Relaxed surfaces of AgLaTeS (R-3m)

Miller indices refer to the conventional cell with roughly a = 4.7 Å, c = 35.3 Å. A slab's termination, or an adsorbate's site, needn't be the most stable one. Unless it was free, the lattice is the bulk crystal's, which may come from another functional.

A (10-14) slab (6 Ag, 6 La, 6 S and 6 Te atoms), relaxed in r2SCAN+rVV10 with the first 8 atoms held:
24
Lattice="4.6776 0 0 0 12.8922 0 0 0 25.103" pbc="T T F"
S 2.339 11.018 11.498
Ag 2.339 4.458 11.551
Te 0 5.939 12.355
La 0 12.313 12.388
Te 2.339 1.862 12.748
La 2.339 8.38 12.715
Ag 0 3.343 13.552
S 0 9.675 13.605
S 0 9.184 7.729
Te 2.339 4.339 8.648
La 2.339 10.456 8.728
Te 0 0.076 8.998
Ag 0 2.881 9.044
La 0 6.701 9.101
Ag 2.339 1.442 9.918
S 2.339 7.937 9.97
S 0 12.757 15.132
Ag 0 6.359 15.185
La 2.339 1.1 16.002
Ag 2.339 4.92 16.059
Te 2.339 7.725 16.105
La 0 10.238 16.375
Te 0 3.461 16.455
S 2.339 11.509 17.374

A (1 0 -1 10) slab (8 Ag, 8 La, 8 S and 8 Te atoms), relaxed in r2SCAN+rVV10 with the first 8 atoms held:
32
Lattice="4.6776 0 0 0 17.8708 0 0 0 26.8706" pbc="T T F"
Te 0 8.689 13.127
La 2.339 17.676 13.068
Ag 2.339 10.37 13.25
S 0 1.352 13.345
S 0 4.769 13.526
Ag 2.339 13.622 13.621
Te 0 15.303 13.744
La 2.339 6.316 13.803
Te 0 2.335 7.739
S 0 16.236 8.132
La 2.339 0.005 8.515
Ag 2.339 3.574 8.479
Te 2.339 5.654 10.301
La 0 14.686 10.398
S 2.339 16.136 10.746
S 2.339 1.62 10.857
Te 2.339 12.311 10.929
La 0 3.193 11.084
Ag 0 6.749 11.157
Ag 0 11.335 12.023
Ag 0 12.658 14.847
Ag 0 17.243 15.714
La 0 2.928 15.787
Te 2.339 11.682 15.941
S 2.339 4.502 16.013
S 2.339 7.857 16.125
La 0 9.306 16.473
Te 2.339 0.467 16.569
Ag 2.339 2.548 18.391
La 2.339 6.116 18.356
S 0 7.756 18.739
Te 0 3.786 19.132

A (10-17) slab (8 Ag, 8 La, 8 S and 8 Te atoms), relaxed in r2SCAN+rVV10 with the first 12 atoms held:
32
Lattice="4.6776 0 0 -2.3388 15.0459 0 0 0 27.466" pbc="T T F"
La 2.339 8.006 11.517
Ag 2.339 12.094 11.688
Ag 0 0.184 12.627
La 0 4.272 12.797
Te 2.339 1.817 13.044
S 2.339 5.746 13.342
S 2.339 9.077 14.123
Te 2.339 13.006 14.422
La 0 10.551 14.669
Ag 0 14.639 14.839
Ag 2.339 2.729 15.778
La 2.339 6.817 15.949
S 2.339 3.797 7.719
Te 2.339 7.789 8.045
La 0 5.328 8.385
Ag 0 8.86 8.992
La 2.339 1.817 9.654
Te 2.339 14.472 9.76
S 0 3.203 10.244
Ag 0 13.192 10.441
S 0 6.517 10.982
Te 0 10.51 11.241
Te 0 4.312 16.225
S 0 8.306 16.484
Ag 0 1.631 17.025
S 0 11.619 17.222
Te 2.339 0.351 17.706
La 2.339 13.005 17.812
Ag 0 5.962 18.474
La 0 9.494 19.081
Te 2.339 7.034 19.421
S 2.339 11.026 19.747

A (2 1 -3 10) slab (16 Ag, 16 La, 16 S and 16 Te atoms), relaxed in r2SCAN+rVV10 with the first 24 atoms held:
64
Lattice="12.3757 0 0 1.768 12.7704 0 0 0 26.7722" pbc="T T F"
Te 0.884 1.758 11.82
La 1.768 8.215 11.788
Ag 3.536 2.886 11.884
S 4.42 9.156 11.935
S 9.724 11.49 12.031
Ag 8.84 4.99 12.081
Te 11.492 6.118 12.146
La 12.376 12.431 12.177
Te 8.84 2.369 13.223
La 9.724 8.827 13.192
Ag 11.492 3.498 13.288
S 12.376 9.768 13.338
S 5.304 12.102 13.434
Ag 4.42 5.602 13.484
Te 7.072 6.73 13.549
La 6.188 0.272 13.581
Te 4.42 2.981 14.627
La 5.304 9.439 14.595
Ag 7.072 4.109 14.691
S 7.956 10.38 14.742
S 13.26 12.714 14.838
Ag 12.376 6.213 14.888
La 1.768 0.884 14.984
Te 2.652 7.342 14.953
S 10.368 9.456 7.681
Te 12.21 4.299 7.822
La 12.839 10.383 8.166
Ag 9.734 3.353 8.473
Te 9.627 0.434 8.937
La 10.68 6.895 9.055
S 13.272 7.918 9.103
S 6.074 10.142 9.06
Te 7.833 5.049 9.316
La 8.733 11.031 9.421
Ag 11.906 2.086 9.511
Ag 5.617 3.843 10.318
Te 5.285 1.064 10.369
Ag 0.841 4.525 10.438
La 6.161 7.619 10.433
Ag 7.974 2.188 10.496
S 1.806 10.932 10.526
S 8.813 8.484 10.579
Te 3.501 5.571 10.755
La 4.523 11.739 10.799
Te 12.41 3.528 16.017
La 13.156 10.131 15.974
S 7.098 0.616 16.193
S 3.498 10.937 16.246
La 9.75 1.48 16.339
Ag 2.695 4.574 16.334
Ag 7.938 6.911 16.276
Te 10.627 8.035 16.404
Ag 10.294 5.256 16.454
Ag 4.006 7.013 17.261
La 8.947 10.838 17.351
Te 8.078 4.05 17.456
S 2.639 1.181 17.669
La 5.232 2.204 17.717
S 11.606 11.728 17.713
Te 6.285 8.665 17.835
Ag 6.177 5.746 18.299
La 4.841 11.487 18.606
Te 3.702 4.8 18.95
S 7.311 12.413 19.091

A (0001) slab (4 Ag, 4 La, 4 S and 4 Te atoms), relaxed in r2SCAN+rVV10 with the first 8 atoms held:
16
Lattice="4.6776 0 0 -2.3388 4.0509 0 0 0 37.2023" pbc="T T F"
S 2.339 1.35 13.799
La 0 0 14.603
Te 0 2.701 16.668
Ag 2.339 1.35 17.676
Ag 0 2.701 19.526
Te 2.339 1.35 20.534
La 0 0 22.6
S 0 2.701 23.404
Ag 0 0 8.53
Te 0 2.701 8.7
La 2.339 1.35 10.887
S 0 0 11.7
S 0 0 25.502
La 0 2.701 26.315
Te 2.339 1.35 28.502
Ag 0 0 28.672
